Relaxed crystal structures

K4ZrSe4 (P42/nmc), relaxed in r2SCAN+rVV10:
{"group": "P4_2/nmc", "origin": 2, "cell": {"a": 9.185, "c": 7.32}, "sites": [["K", "8g", 0.25, 0.0267, 0.605], ["Zr", "2a", 0.75, 0.25, 0.75], ["Se", "8g", 0.25, 0.5269, 0.0488]]}

Na4HfSe4 (P42/nmc), relaxed in r2SCAN+rVV10:
{"group": "P4_2/nmc", "origin": 2, "cell": {"a": 8.309, "c": 6.987}, "sites": [["Na", "8g", 0.25, 0.0241, 0.6159], ["Hf", "2a", 0.75, 0.25, 0.75], ["Se", "8g", 0.25, 0.5137, 0.03]]}

K4HfS4 (P42/nmc), relaxed in r2SCAN+rVV10:
{"group": "P4_2/nmc", "origin": 2, "cell": {"a": 8.784, "c": 7.119}, "sites": [["K", "8g", 0.25, 0.0282, 0.6139], ["Hf", "2a", 0.75, 0.25, 0.75], ["S", "8g", 0.25, 0.5309, 0.0528]]}

Na4ZrS4 (P42/nmc), relaxed in r2SCAN+rVV10:
{"group": "P4_2/nmc", "origin": 2, "cell": {"a": 7.943, "c": 6.825}, "sites": [["Na", "8g", 0.25, 0.0274, 0.6238], ["Zr", "2a", 0.75, 0.25, 0.75], ["S", "8g", 0.25, 0.5147, 0.0295]]}

K4ZrS4 (P42/nmc), relaxed in r2SCAN+rVV10:
{"group": "P4_2/nmc", "origin": 2, "cell": {"a": 8.796, "c": 7.155}, "sites": [["K", "8g", 0.25, 0.0279, 0.6142], ["Zr", "2a", 0.75, 0.25, 0.75], ["S", "8g", 0.25, 0.5294, 0.0511]]}

Na4ZrSe4 (P42/nmc), relaxed in r2SCAN+rVV10:
{"group": "P4_2/nmc", "origin": 2, "cell": {"a": 8.306, "c": 7.053}, "sites": [["Na", "8g", 0.25, 0.0242, 0.6176], ["Zr", "2a", 0.75, 0.25, 0.75], ["Se", "8g", 0.25, 0.5127, 0.0278]]}
